Relaxed structures from a DFT study of Mg on Si's site in Si (Fd-3m)

They can include metastable forms and reference structures, such as a clean host or a free molecule. Learned potentials proposed many of the starting structures, and made any amorphous part.

A periodic cell (MgSi255, charge +1, net moment 3 μB), relaxed in DD-r2SCAN (8.5% exact exchange):
256
Lattice="-10.8755 10.8755 10.8755 10.8755 -10.8755 10.8755 10.8755 10.8755 -10.8755" pbc="T T T"
Si 10.861 8.156 -8.156
Si 9.505 6.797 -6.797
Si 10.861 5.438 -5.438
Si 8.15 8.158 -5.436
Si 9.509 4.075 -4.074
Si 6.794 6.797 -4.077
Si 9.511 9.515 -4.079
Si 6.796 12.234 -4.081
Si 14.939 4.046 -4.046
Si 12.202 6.783 -4.046
Si 5.439 2.728 -2.727
Si 10.874 2.718 -2.718
Si 16.318 2.694 -2.694
Si 2.72 5.439 -2.719
Si 8.152 5.438 -2.717
Si 13.594 5.438 -2.704
Si 5.436 8.156 -2.719
Si 10.85 8.162 -2.694
Si 8.153 10.877 -2.717
Si 5.437 13.593 -2.723
Si 4.073 1.375 -1.375
Si 9.514 1.358 -1.358
Si 1.359 4.081 -1.36
Si 6.794 4.079 -1.359
Si 12.231 4.075 -1.353
Si 4.078 6.797 -1.359
Si 1.362 9.516 -1.359
Si 6.796 9.513 -1.36
Si 4.083 12.219 -1.375
Si 14.948 1.344 -1.344
Si 9.5 6.792 -1.344
Si -0.001 0 0
Si 5.442 0.025 -0.025
Si 10.878 0.001 -0.001
Si 16.314 -0.009 0.009
Si 2.718 2.723 -0.001
Si 8.157 2.722 -0.001
Si 13.594 2.717 0.004
Si 0.008 5.436 0.009
Si 5.436 5.439 0
Si 10.873 5.438 0.004
Si 2.719 8.155 0
Si 8.147 8.158 0.009
Si 5.437 10.872 -0.001
Si 2.713 13.569 -0.025
Si 4.063 -1.327 1.328
Si 4.092 14.922 1.328
Si 1.327 17.687 1.328
Si 9.52 -1.36 1.36
Si 14.952 -1.364 1.364
Si 20.385 -1.356 1.356
Si 1.355 1.365 1.356
Si 6.796 1.364 1.36
Si 12.235 1.359 1.362
Si 17.669 1.36 1.36
Si -1.361 4.081 1.36
Si 4.077 4.081 1.359
Si 9.515 4.079 1.362
Si 14.953 4.077 1.362
Si 1.363 6.799 1.364
Si 6.792 6.795 1.364
Si 12.233 6.797 1.362
Si -1.359 9.516 1.362
Si 4.078 9.514 1.359
Si 9.516 9.513 1.36
Si 1.36 12.231 1.36
Si 6.8 12.229 1.356
Si 5.582 -2.574 2.574
Si 2.574 16.169 2.574
Si 10.881 -2.718 2.718
Si 16.313 -2.721 2.721
Si 2.719 0.014 2.72
Si 8.181 0.025 2.714
Si 13.595 0 2.72
Si 19.028 0.002 2.719
Si -0.002 2.723 2.719
Si 5.438 2.725 2.718
Si 10.884 2.728 2.718
Si 16.312 2.719 2.72
Si -2.72 5.439 2.72
Si 2.72 5.438 2.721
Si 8.156 5.439 2.72
Si 13.596 5.439 2.719
Si -0.001 8.155 2.72
Si 5.435 8.157 2.721
Si 10.875 8.156 2.72
Si 2.717 10.869 2.718
Si 8.158 10.872 2.719
Si -0.026 13.569 2.714
Si 5.437 13.58 2.72
Mg 4.078 -4.078 4.078
Si 9.526 -4.078 4.078
Si 14.953 -4.078 4.078
Si 12.237 -1.358 4.079
Si 17.67 -1.358 4.078
Si 1.327 -1.328 4.064
Si 6.829 -1.328 4.093
Si -1.376 1.375 4.073
Si 4.078 1.37 4.078
Si 9.531 1.375 4.084
Si 14.953 1.359 4.078
Si 1.358 4.081 4.078
Si 6.798 4.081 4.079
Si 12.239 4.083 4.08
Si -1.36 6.797 4.078
Si 4.078 6.797 4.078
Si 9.516 6.797 4.079
Si 1.358 9.514 4.079
Si 6.798 9.514 4.078
Si -1.376 12.219 4.084
Si 4.078 12.224 4.078
Si 1.327 14.922 4.093
Si 10.881 -5.439 5.439
Si 16.313 -5.436 5.436
Si 8.17 -2.719 5.437
Si 13.594 -2.721 5.436
Si -0.026 0.025 5.443
Si 5.437 0.014 5.437
Si 10.879 0.002 5.438
Si 16.311 0 5.437
Si -2.728 2.728 5.439
Si 2.717 2.725 5.439
Si 8.158 2.723 5.438
Si 13.595 2.719 5.437
Si -0.001 5.439 5.437
Si 5.435 5.438 5.436
Si 10.875 5.439 5.437
Si -2.72 8.156 5.437
Si 2.72 8.157 5.436
Si 8.156 8.155 5.437
Si -0.002 10.872 5.438
Si 5.438 10.87 5.439
Si -2.723 13.593 5.438
Si 2.719 13.58 5.437
Si 5.582 -5.582 5.583
Si 2.574 -2.574 5.582
Si 9.52 -6.796 6.797
Si 14.952 -6.793 6.793
Si 6.829 -4.064 6.829
Si 12.237 -4.078 6.798
Si 9.521 -1.356 6.801
Si 14.955 -1.364 6.793
Si 4.092 -1.328 6.829
Si 1.36 1.364 6.797
Si 6.8 1.365 6.801
Si 12.237 1.36 6.797
Si -1.359 4.079 6.795
Si 4.078 4.081 6.798
Si 9.516 4.081 6.797
Si 14.954 4.077 6.795
Si -4.078 6.797 6.795
Si 1.363 6.795 6.793
Si 6.792 6.799 6.793
Si 12.233 6.798 6.795
Si -1.361 9.513 6.797
Si 4.077 9.514 6.798
Si 9.515 9.516 6.795
Si -4.082 12.234 6.797
Si 1.355 12.229 6.801
Si 6.796 12.231 6.797
Si 13.592 -0.009 8.148
Si 8.147 5.436 8.148
Si 0.008 8.158 8.148
Si 10.878 -8.158 8.158
Si 8.181 -5.443 8.182
Si 5.437 -2.719 8.171
Si 10.879 -2.719 8.158
Si 2.713 0.025 8.182
Si 8.156 0 8.157
Si -0.002 2.722 8.158
Si 5.437 2.723 8.158
Si 10.874 2.718 8.154
Si -2.718 5.438 8.153
Si 2.719 5.439 8.157
Si 13.592 5.436 8.151
Si -5.437 8.158 8.151
Si 5.436 8.155 8.157
Si 10.873 8.157 8.153
Si -2.718 10.877 8.154
Si 2.718 10.872 8.158
Si 8.157 10.873 8.158
Si 9.514 -9.515 9.515
Si 6.796 -6.796 9.52
Si 4.078 -4.078 9.527
Si 9.531 -4.073 9.532
Si 1.36 -1.36 9.52
Si 6.8 -1.356 9.522
Si -1.359 1.358 9.515
Si 4.083 1.375 9.532
Si 9.517 1.361 9.518
Si -4.075 4.075 9.51
Si 1.362 4.079 9.515
Si 6.796 4.081 9.517
Si 12.235 4.079 9.512
Si -6.798 6.797 9.506
Si -1.344 6.792 9.501
Si 4.078 6.797 9.516
Si 9.5 6.802 9.501
Si -4.08 9.515 9.512
Si 1.359 9.513 9.517
Si 6.794 9.516 9.515
Si 8.157 -8.158 10.879
Si 5.438 -5.439 10.882
Si 2.717 -2.718 10.882
Si 8.158 -2.719 10.88
Si -0.002 0.001 10.879
Si 5.437 0.002 10.88
Si 10.874 -0.003 10.874
Si -2.719 2.718 10.875
Si 2.717 2.728 10.884
Si 8.153 2.718 10.874
Si -5.439 5.438 10.861
Si 0.003 5.438 10.874
Si 5.436 5.439 10.876
Si 10.85 5.433 10.851
Si -8.157 8.156 10.861
Si -2.694 8.162 10.851
Si 2.72 8.156 10.876
Si 8.152 8.157 10.874
Si 6.798 -4.078 12.238
Si 4.078 -1.358 12.238
Si 1.362 1.359 12.236
Si 6.796 1.36 12.238
Si -1.354 4.075 12.231
Si 4.079 4.083 12.24
Si 9.511 4.079 12.236
Si -4.047 6.783 12.203
Si 1.361 6.797 12.234
Si 6.794 6.798 12.234
Si 5.435 -2.721 13.595
Si 2.719 0 13.596
Si 8.147 -0.009 13.593
Si 0.003 2.717 13.595
Si 5.436 2.719 13.596
Si -2.705 5.438 13.595
Si 2.718 5.44 13.596
Si 8.15 5.436 13.593
Si -1.344 1.344 14.949
Si -4.047 4.046 14.94
Si 6.792 -6.793 14.952
Si 4.078 -4.078 14.954
Si 1.363 -1.364 14.952
Si 6.792 -1.364 14.956
Si 4.078 1.359 14.954
Si 1.361 4.077 14.953
Si 6.794 4.077 14.955
Si 5.435 -5.436 16.313
Si 2.72 -2.721 16.313
Si 0.008 -0.009 16.315
Si 5.436 0 16.312
Si -2.694 2.694 16.318
Si 2.72 2.719 16.313
Si 4.077 -1.358 17.67
Si 1.359 1.36 17.67
Si 2.718 0.002 19.028
Si 1.355 -1.356 20.386

A periodic cell (MgSi255, charge -1, net moment 1 μB), relaxed in DD-r2SCAN (8.5% exact exchange):
256
Lattice="-10.8755 10.8755 10.8755 10.8755 -10.8755 10.8755 10.8755 10.8755 -10.8755" pbc="T T T"
Si 9.516 9.518 -9.518
Si 10.885 8.168 -8.158
Si 8.155 10.875 -8.157
Si 9.532 6.816 -6.797
Si 9.514 12.234 -6.797
Si 6.795 14.952 -6.796
Si 5.439 5.438 -5.434
Si 10.876 5.44 -5.438
Si 8.156 8.158 -5.439
Si 8.153 13.594 -5.439
Si 5.435 16.312 -5.436
Si 4.07 4.093 -4.063
Si 9.518 4.08 -4.076
Si 6.796 6.799 -4.077
Si 12.233 6.798 -4.079
Si 9.51 9.518 -4.08
Si 6.778 12.234 -4.095
Si 4.075 14.952 -4.073
Si 5.439 2.722 -2.718
Si 10.876 2.718 -2.716
Si 8.156 5.439 -2.717
Si 13.59 5.424 -2.732
Si 2.721 5.451 -2.705
Si 5.436 8.158 -2.716
Si 10.873 8.158 -2.72
Si 2.718 10.875 -2.718
Si 8.128 10.878 -2.744
Si 5.435 13.593 -2.719
Si 2.715 16.287 -2.691
Si 14.954 1.359 -1.359
Si 6.796 4.079 -1.357
Si 12.233 4.077 -1.358
Si 9.514 6.799 -1.357
Si 14.945 6.781 -1.375
Si 1.358 9.515 -1.359
Si 6.796 9.516 -1.36
Si 12.217 9.532 -1.362
Si 4.078 12.232 -1.357
Si 9.478 12.23 -1.394
Si 6.794 14.954 -1.358
Si 9.532 1.359 -1.34
Si 4.076 6.806 -1.35
Si 1.359 14.936 -1.34
Si 5.435 0.001 -0.002
Si 10.885 -0.002 0.012
Si 16.306 -0.001 0.007
Si 2.717 2.719 -0.003
Si 8.156 2.718 0.002
Si 13.594 2.719 0
Si 5.436 5.44 0.002
Si 10.873 5.436 0.002
Si 13.563 8.132 -0.024
Si 2.718 8.163 0.007
Si 8.16 8.162 0.006
Si -0.001 10.874 0
Si 5.44 10.876 0.002
Si 10.833 10.902 -0.036
Si 2.719 13.583 0.012
Si 0 16.312 0.002
Si 4.074 -1.356 1.358
Si 9.516 -1.362 1.362
Si 14.949 -1.362 1.363
Si 1.359 1.359 1.357
Si 6.794 1.357 1.359
Si 12.239 1.36 1.366
Si 17.672 1.359 1.359
Si -1.354 4.071 1.358
Si 4.075 4.077 1.358
Si 9.51 4.076 1.362
Si 14.951 4.078 1.362
Si 1.358 6.797 1.359
Si 6.796 6.796 1.36
Si 12.217 6.794 1.376
Si -1.361 9.518 1.362
Si 4.079 9.52 1.364
Si 9.525 9.518 1.362
Si 1.357 12.23 1.366
Si 6.801 12.235 1.36
Si -1.359 14.959 1.362
Si 4.079 14.953 1.362
Si 1.361 17.675 1.359
Si 5.43 -2.713 2.719
Si 16.311 -2.722 2.72
Si 2.716 0.001 2.718
Si 8.155 -0.001 2.719
Si 13.592 -0.002 2.721
Si 0.003 2.715 2.72
Si 5.425 2.708 2.718
Si 10.874 2.72 2.72
Si 16.312 2.719 2.718
Si -2.707 5.425 2.723
Si 2.718 5.438 2.719
Si 8.128 5.412 2.722
Si 13.591 5.437 2.722
Si 10.833 8.12 2.746
Si -0.001 8.156 2.718
Si 5.44 8.158 2.72
Si -2.719 10.878 2.721
Si 2.719 10.877 2.721
Si 8.162 10.875 2.719
Si -0.002 13.595 2.72
Si 5.441 13.595 2.72
Si -2.694 16.341 2.722
Si 2.719 16.313 2.719
Si 4.078 -4.079 4.079
Si 1.363 -1.354 4.08
Si 6.797 -1.361 4.079
Si 12.235 -1.363 4.078
Si 17.67 -1.36 4.076
Si 4.071 1.355 4.08
Si 9.515 1.359 4.078
Si 14.947 1.36 4.074
Si 1.359 4.079 4.078
Si 6.777 4.061 4.078
Si 12.23 4.079 4.083
Si -1.359 6.798 4.08
Si 4.078 6.799 4.076
Si 9.478 6.762 4.074
Si 14.937 6.794 4.096
Si 12.166 9.391 4.147
Si -4.077 9.532 4.096
Si 1.357 9.522 4.074
Si 6.801 9.516 4.079
Si -1.362 12.239 4.083
Si 4.081 12.234 4.078
Si -4.044 14.991 4.074
Si 1.359 14.954 4.078
Si 2.719 -2.719 5.438
Si 8.158 -2.722 5.437
Si 13.593 -2.723 5.438
Si -0.002 0.001 5.439
Si 5.437 -0.001 5.438
Si 10.879 0 5.434
Si 16.301 -0.002 5.427
Si 2.717 2.719 5.439
Si 8.153 2.717 5.438
Si 13.592 2.72 5.439
Si -0.001 5.44 5.436
Si 5.435 5.437 5.437
Si 10.87 5.438 5.443
Si -2.719 8.159 5.44
Si 2.719 8.168 5.427
Si 8.155 8.154 5.441
Si 10.871 10.841 5.441
Si -0.002 10.876 5.438
Si 5.441 10.876 5.438
Si -2.72 13.599 5.443
Si 2.717 13.59 5.434
Si 13.566 8.12 5.48
Si -5.403 10.903 5.48
Si 6.796 -4.078 6.8
Si 12.233 -4.085 6.796
Si 4.075 -1.358 6.798
Si 9.522 -1.361 6.79
Si 14.951 -1.362 6.797
Si 1.354 1.363 6.799
Si 6.795 1.36 6.796
Si 12.234 1.359 6.798
Si -1.362 4.08 6.795
Si 4.075 4.083 6.796
Si 9.513 4.076 6.799
Si -4.082 6.799 6.798
Si 1.359 6.816 6.78
Si 6.794 6.798 6.798
Si 12.238 6.762 6.835
Si -1.359 9.518 6.803
Si 4.079 9.518 6.797
Si 9.501 9.523 6.812
Si -4.044 12.23 6.835
Si 1.359 12.234 6.798
Si 6.803 12.236 6.796
Si 4.079 14.946 6.79
Si 8.169 0.003 8.144
Si 2.715 5.465 8.131
Si 8.158 -5.441 8.154
Si 5.433 -2.716 8.16
Si 10.875 -2.722 8.155
Si 2.715 0.002 8.156
Si -0.006 2.724 8.157
Si 5.435 2.72 8.156
Si 10.875 2.717 8.159
Si -2.722 5.439 8.156
Si 8.154 5.437 8.159
Si -5.444 8.162 8.153
Si 0 8.158 8.156
Si 5.435 8.157 8.16
Si 10.871 8.154 8.157
Si -2.694 10.878 8.185
Si 2.719 10.875 8.157
Si 8.143 10.872 8.17
Si 5.439 13.593 8.155
Si 6.796 -6.795 9.517
Si 12.233 -6.799 9.51
Si 9.513 -4.078 9.517
Si 6.812 -1.352 9.501
Si 4.061 1.376 9.513
Si 9.516 1.36 9.518
Si 1.363 4.116 9.481
Si 6.794 4.079 9.519
Si -6.798 6.796 9.517
Si -1.361 6.799 9.517
Si 4.077 6.797 9.516
Si 9.514 6.798 9.519
Si -4.079 9.516 9.517
Si 1.361 9.515 9.518
Si 6.787 9.517 9.525
Si -6.799 12.235 9.512
Si 2.691 2.761 10.84
Si 8.158 -8.158 10.873
Si 5.433 -5.435 10.879
Si 10.875 -5.44 10.873
Si 8.152 -2.716 10.879
Si 5.46 0.03 10.853
Si -2.72 2.722 10.873
Si 8.157 2.72 10.878
Si -5.44 5.44 10.876
Si -0.004 5.438 10.873
Si 5.431 5.434 10.881
Si -8.159 8.158 10.873
Si -2.723 8.158 10.876
Si 2.717 8.154 10.877
Si 8.153 8.157 10.878
Si 4.235 -1.519 12.076
Si 1.29 1.428 12.111
Si 6.812 -4.094 12.243
Si -1.375 4.092 12.242
Si 4.075 4.068 12.237
Si -4.088 6.806 12.237
Si 1.358 6.793 12.236
Si 6.797 6.797 12.235
Si 6.799 1.376 12.252
Si 5.46 -2.742 13.625
Mg 2.709 0.01 13.605
Si -0.004 2.722 13.56
Si 5.472 2.76 13.622
Si 2.718 5.431 13.594
Si -2.733 5.45 13.591
Si -0.001 8.153 13.595
Si -1.336 1.349 14.944
Si 1.369 4.054 14.944
Si 4.201 1.428 15.023
Si -4.073 4.076 14.955
Si -1.359 6.791 14.955
Si 4.077 6.793 14.955
Si -2.705 2.708 16.303
Si 2.753 2.723 16.318
Si -5.436 5.435 16.313
Si 0.009 5.423 16.303
Si 1.368 1.349 17.649
Si 4.075 -1.358 17.663
Si -1.355 4.073 17.668
Si 2.718 -0.001 19.026
Si 0.009 2.708 19.018
Si 1.358 -1.359 20.388
Si -1.359 1.36 20.386
Si -0.001 0.001 21.748

A periodic cell (MgSi255, charge -2), relaxed in DD-r2SCAN (8.5% exact exchange):
256
Lattice="-10.8755 10.8755 10.8755 10.8755 -10.8755 10.8755 10.8755 10.8755 -10.8755" pbc="T T T"
Si 9.533 9.52 -9.512
Si 8.165 10.875 -8.156
Si 10.852 8.134 -8.126
Si 6.803 9.516 -6.797
Si 12.15 9.432 -6.713
Si 5.434 5.434 -5.436
Si 10.872 5.441 -5.435
Si 13.563 8.134 -5.415
Si 8.159 8.154 -5.434
Si 10.852 10.846 -5.415
Si 5.441 10.874 -5.438
Si 5.438 16.31 -5.439
Si 4.077 4.078 -4.075
Si 9.515 4.078 -4.078
Si 14.953 4.082 -4.078
Si 6.796 6.797 -4.078
Si 12.245 6.771 -4.051
Si 4.079 9.517 -4.078
Si 9.488 9.527 -4.051
Si 6.799 12.235 -4.078
Si 5.429 2.711 -2.709
Si 10.873 2.717 -2.715
Si 16.31 2.72 -2.721
Si 8.152 5.435 -2.715
Si 13.589 5.415 -2.696
Si 5.434 8.155 -2.715
Si 10.872 8.154 -2.722
Si 2.718 10.875 -2.718
Si 8.133 10.871 -2.696
Si 5.438 13.592 -2.721
Si 9.512 1.36 -1.359
Si 14.954 1.359 -1.358
Si 6.792 4.075 -1.355
Si 4.077 6.794 -1.359
Si 9.515 6.798 -1.359
Si 1.359 9.515 -1.358
Si 4.076 12.236 -1.358
Si 1.358 14.957 -1.359
Si 4.066 17.646 -1.386
Si 4.073 1.356 -1.341
Si 12.235 4.063 -1.343
Si 6.78 9.517 -1.343
Si 10.87 -0.001 0.001
Si 16.316 0.001 0.001
Si 2.688 2.741 -0.022
Si 8.146 2.711 0.009
Si 13.593 2.709 0.011
Si 5.429 5.429 0.009
Si 10.873 5.435 0.003
Si 2.716 8.153 0.001
Si 8.152 8.155 0.003
Si 0.009 10.875 0.011
Si 5.426 10.876 0.011
Si 2.719 13.598 0.001
Si 0.007 16.322 0.009
Si 1.274 1.443 1.276
Si 9.508 -1.359 1.36
Si 14.956 -1.355 1.365
Si 6.778 1.356 1.364
Si 12.231 1.355 1.365
Si 17.678 1.359 1.36
Si 4.073 4.06 1.364
Si 9.512 4.079 1.36
Si 14.954 4.078 1.361
Si 1.358 6.791 1.36
Si 6.796 6.794 1.36
Si 12.235 6.798 1.358
Si -1.36 9.515 1.361
Si 4.072 9.513 1.365
Si 9.516 9.517 1.358
Si 1.363 12.238 1.365
Si 6.795 12.237 1.361
Si -1.361 14.957 1.36
Si 4.077 14.96 1.36
Si 1.362 17.691 1.364
Si 10.87 -2.718 2.718
Si 16.316 -2.718 2.721
Mg 2.718 0 2.72
Si 8.146 0 2.719
Si 13.593 0 2.72
Si -0.024 2.741 2.689
Si 5.459 2.742 2.749
Si 10.87 2.718 2.721
Si 16.316 2.718 2.718
Si 2.718 5.428 2.72
Si 13.593 5.438 2.719
Si 8.178 5.46 2.724
Si 0 8.153 2.718
Si 5.436 8.153 2.721
Si 10.885 8.167 2.719
Si -2.72 10.875 2.719
Si 2.718 10.876 2.72
Si 8.155 10.876 2.719
Si 0 13.599 2.721
Si 5.436 13.599 2.718
Si 2.718 16.323 2.719
Si 4.073 -4.06 4.075
Si 9.512 -4.079 4.079
Si 14.954 -4.078 4.078
Si 6.778 -1.355 4.075
Si 12.231 -1.355 4.074
Si -1.342 1.356 4.075
Si 9.508 1.359 4.079
Si 14.955 1.355 4.074
Si -4.076 4.079 4.079
Si 1.362 4.06 4.075
Si 6.823 4.105 4.068
Si 12.232 4.077 4.078
Si -1.361 6.794 4.079
Si 4.077 6.791 4.079
Si 9.531 6.813 4.078
Si -4.08 9.517 4.08
Si 1.363 9.513 4.074
Si 6.795 9.515 4.078
Si -1.36 12.236 4.078
Si 4.072 12.238 4.074
Si 1.358 14.961 4.079
Si -1.387 17.646 4.068
Si 4.161 1.444 4.163
Si 5.429 -5.429 5.43
Si 10.873 -5.435 5.436
Si 8.146 -2.711 5.43
Si 13.593 -2.709 5.428
Si 10.87 0.001 5.438
Si -2.711 2.711 5.43
Si 8.152 2.722 5.441
Si 13.593 2.708 5.428
Si 0.007 5.429 5.43
Si 5.439 5.435 5.441
Si 10.876 5.441 5.44
Si -2.717 8.155 5.436
Si 2.719 8.153 5.438
Si 8.159 8.159 5.44
Si -5.44 10.874 5.442
Si 0.009 10.876 5.428
Si 5.426 10.875 5.428
Si -2.723 13.592 5.44
Si 2.716 13.599 5.438
Si 8.152 13.596 5.436
Si 5.459 0.03 5.461
Si 2.747 2.742 5.461
Si 9.515 -6.797 6.798
Si 6.792 -4.075 6.794
Si 12.235 -4.063 6.782
Si 4.073 -1.355 6.779
Si 9.512 -1.36 6.798
Si 6.823 1.348 6.824
Si 1.362 1.356 6.779
Si 12.232 1.358 6.797
Si -1.357 4.075 6.794
Si 4.066 4.105 6.824
Si 9.515 4.078 6.798
Si 14.952 4.063 6.782
Si -4.08 6.797 6.797
Si 1.358 6.794 6.798
Si 6.796 6.798 6.798
Si 12.234 6.797 6.801
Si -6.798 9.516 6.804
Si -1.345 9.517 6.782
Si 4.076 9.515 6.797
Si 9.515 9.516 6.801
Si -4.079 12.235 6.801
Si 1.359 12.237 6.797
Si 6.78 12.234 6.782
Si 13.589 -5.415 8.135
Si 5.429 -2.711 8.148
Si 2.718 0 8.147
Si 0.007 2.711 8.148
Si 13.597 5.415 8.135
Si -2.698 10.871 8.135
Si 8.133 10.88 8.135
Si 10.872 -8.154 8.161
Si 8.152 -5.435 8.154
Si 10.873 -2.717 8.154
Si 8.178 0.004 8.18
Si 5.439 2.722 8.154
Si 10.876 2.72 8.16
Si -2.717 5.435 8.154
Si 8.159 5.441 8.16
Si 2.722 5.46 8.18
Si -5.436 8.154 8.161
Si 0.001 8.155 8.154
Si 5.438 8.159 8.16
Si 10.882 8.165 8.166
Si -8.158 10.875 8.167
Si 2.718 10.876 8.157
Si 6.796 -6.797 9.517
Si 12.245 -6.771 9.49
Si 4.077 -4.079 9.513
Si 9.515 -4.078 9.517
Si 1.358 -1.359 9.51
Si 6.796 -1.36 9.514
Si -1.361 1.36 9.514
Si 4.077 1.36 9.51
Si 9.531 1.358 9.532
Si -4.08 4.078 9.517
Si 1.358 4.079 9.514
Si 6.796 4.078 9.517
Si -1.36 6.798 9.517
Si 4.076 6.813 9.532
Si 9.519 6.801 9.52
Si -9.513 9.52 9.535
Si -4.053 9.527 9.49
Si 1.357 9.517 9.518
Si 6.799 9.516 9.516
Si 9.488 12.224 9.49
Si 10.852 -10.846 10.854
Si 8.159 -8.154 10.873
Si 5.434 -5.435 10.875
Si 10.872 -5.441 10.873
Si 2.716 -2.718 10.872
Si 8.152 -2.717 10.875
Si -0.001 -0.001 10.872
Si 5.436 0.001 10.872
Si -2.717 2.717 10.875
Si 2.719 2.718 10.872
Si 8.159 2.72 10.878
Si -5.436 5.441 10.873
Si 0.001 5.435 10.875
Si 5.438 5.441 10.878
Si -8.128 8.134 10.853
Si -2.724 8.154 10.873
Si 2.717 8.167 10.887
Si 8.164 8.165 10.884
Si -5.416 10.846 10.853
Si 9.488 -6.771 12.247
Si 6.78 -4.063 12.236
Si 4.072 -1.355 12.233
Si 1.363 1.355 12.233
Si 6.795 1.358 12.234
Si -1.345 4.063 12.236
Si 4.076 4.078 12.234
Si -4.053 6.771 12.247
Si 1.357 6.798 12.237
Si 6.799 6.797 12.235
Si -6.714 9.432 12.151
Si 8.133 -5.415 13.591
Si 5.426 -2.709 13.595
Si 2.718 0 13.595
Si 0.009 2.709 13.595
Si 5.426 2.708 13.595
Si -2.698 5.415 13.591
Si 2.718 5.438 13.595
Si 8.133 5.415 13.599
Si -5.416 8.134 13.565
Si 4.076 -4.078 14.956
Si 1.363 -1.355 14.957
Si -1.36 1.358 14.956
Si 4.072 1.355 14.957
Si -4.079 4.081 14.955
Si 1.359 4.077 14.956
Si 6.78 4.063 14.954
Si 2.719 -2.718 16.318
Si -0.001 0.001 16.318
Si 2.716 2.718 16.318
Si 1.358 1.359 17.68
